Relaxed surfaces of ScZr2Si2 (P4/mbm)

Miller indices refer to the conventional cell with roughly a = 7.1 Å, c = 3.7 Å. A slab's termination, or an adsorbate's site, needn't be the most stable one. Unless it was free, the lattice is the bulk crystal's, which may come from another functional.

A (001) slab (6 Sc, 12 Si and 12 Zr atoms, net moment 7.6 μB), relaxed in r2SCAN with the first 14 atoms held:
30
Lattice="7.0801 0 0 0 7.0801 0 0 0 24.3772" pbc="T T F"
Zr 2.336 1.204 6.374
Zr 5.876 2.336 6.374
Zr 1.204 4.744 6.374
Zr 4.744 5.876 6.374
Si 4.423 0.883 8.14
Si 0.883 2.657 8.14
Si 6.197 4.423 8.14
Si 2.657 6.197 8.14
Sc 0 0 8.164
Sc 3.54 3.54 8.164
Zr 2.331 1.209 10.001
Zr 5.871 2.331 10.001
Zr 1.209 4.749 10.001
Zr 4.749 5.871 10.001
Sc 0 0 11.836
Sc 3.54 3.54 11.836
Si 4.409 0.869 11.879
Si 0.869 2.671 11.879
Si 6.211 4.409 11.879
Si 2.671 6.211 11.879
Zr 2.304 1.236 13.747
Zr 5.844 2.304 13.747
Zr 1.236 4.776 13.747
Zr 4.776 5.844 13.747
Si 4.369 0.829 15.59
Si 0.829 2.711 15.59
Si 6.251 4.369 15.59
Si 2.711 6.251 15.59
Sc 0 0 15.801
Sc 3.54 3.54 15.801

A (001) slab (6 Sc, 12 Si and 12 Zr atoms, net moment 7.8 μB), relaxed in r2SCAN with the first 16 atoms held:
30
Lattice="7.0801 0 0 0 7.0801 0 0 0 24.3772" pbc="T T F"
Sc 0 0 6.073
Sc 3.54 3.54 6.073
Si 4.369 0.829 6.282
Si 0.829 2.711 6.282
Si 6.251 4.369 6.282
Si 2.711 6.251 6.282
Zr 2.306 1.234 8.125
Zr 5.846 2.306 8.125
Zr 1.234 4.774 8.125
Zr 4.774 5.846 8.125
Sc 0 0 10.001
Si 4.415 0.875 10.001
Si 0.875 2.666 10.001
Sc 3.54 3.54 10.001
Si 6.206 4.415 10.001
Si 2.666 6.206 10.001
Zr 2.332 1.208 11.87
Zr 5.872 2.332 11.87
Zr 1.208 4.748 11.87
Zr 4.748 5.872 11.87
Sc 0 0 13.707
Si 4.423 0.883 13.731
Si 0.883 2.657 13.731
Sc 3.54 3.54 13.707
Si 6.197 4.423 13.731
Si 2.657 6.197 13.731
Zr 2.336 1.204 15.498
Zr 5.876 2.336 15.498
Zr 1.204 4.744 15.498
Zr 4.744 5.876 15.498

A (001) slab with F added as an adsorbate (1 F, 6 Sc, 12 Si and 12 Zr atoms, net moment 6.2 μB), relaxed in r2SCAN with the first 16 atoms held:
31
Lattice="7.0801 0 0 0 7.0801 0 0 0 24.3772" pbc="T T F"
Sc 0 0 6.073
Sc 3.54 3.54 6.073
Si 4.369 0.829 6.282
Si 0.829 2.711 6.282
Si 6.251 4.369 6.282
Si 2.711 6.251 6.282
Zr 2.306 1.234 8.125
Zr 5.846 2.306 8.125
Zr 1.234 4.774 8.125
Zr 4.774 5.846 8.125
Sc 0 0 10.001
Si 4.415 0.875 10.001
Si 0.875 2.666 10.001
Sc 3.54 3.54 10.001
Si 6.206 4.415 10.001
Si 2.666 6.206 10.001
Zr 2.349 1.191 11.855
Zr 5.854 2.331 11.866
Zr 1.209 4.766 11.866
Zr 4.748 5.872 11.889
Si 0.887 2.652 13.619
Sc 3.545 3.547 13.711
Sc 7.072 7.075 13.71
Si 4.414 0.888 13.772
Si 6.212 4.408 13.752
Si 2.652 6.205 13.773
Zr 2.237 1.303 15.504
Zr 6.012 2.304 15.515
Zr 1.234 4.607 15.516
Zr 4.751 5.871 15.5
F 0.822 2.72 16.735

A (001) slab with F added as an adsorbate (1 F, 6 Sc, 12 Si and 12 Zr atoms, net moment 6.4 μB), relaxed in r2SCAN with the first 16 atoms held:
31
Lattice="7.0801 0 0 0 7.0801 0 0 0 24.3772" pbc="T T F"
Sc 0 0 6.073
Sc 3.54 3.54 6.073
Si 4.369 0.829 6.282
Si 0.829 2.711 6.282
Si 6.251 4.369 6.282
Si 2.711 6.251 6.282
Zr 2.306 1.234 8.125
Zr 5.846 2.306 8.125
Zr 1.234 4.774 8.125
Zr 4.774 5.846 8.125
Sc 0 0 10.001
Si 4.415 0.875 10.001
Si 0.875 2.666 10.001
Sc 3.54 3.54 10.001
Si 6.206 4.415 10.001
Si 2.666 6.206 10.001
Zr 2.329 1.211 11.865
Zr 5.876 2.336 11.874
Zr 1.204 4.744 11.874
Zr 4.751 5.869 11.865
Sc 0 0 13.738
Si 4.431 0.891 13.698
Si 0.888 2.652 13.737
Sc 3.54 3.54 13.738
Si 6.192 4.428 13.737
Si 2.649 6.189 13.698
Zr 2.402 1.138 15.474
Zr 5.906 2.366 15.526
Zr 1.174 4.714 15.526
Zr 4.678 5.942 15.474
F 0 3.54 16.935
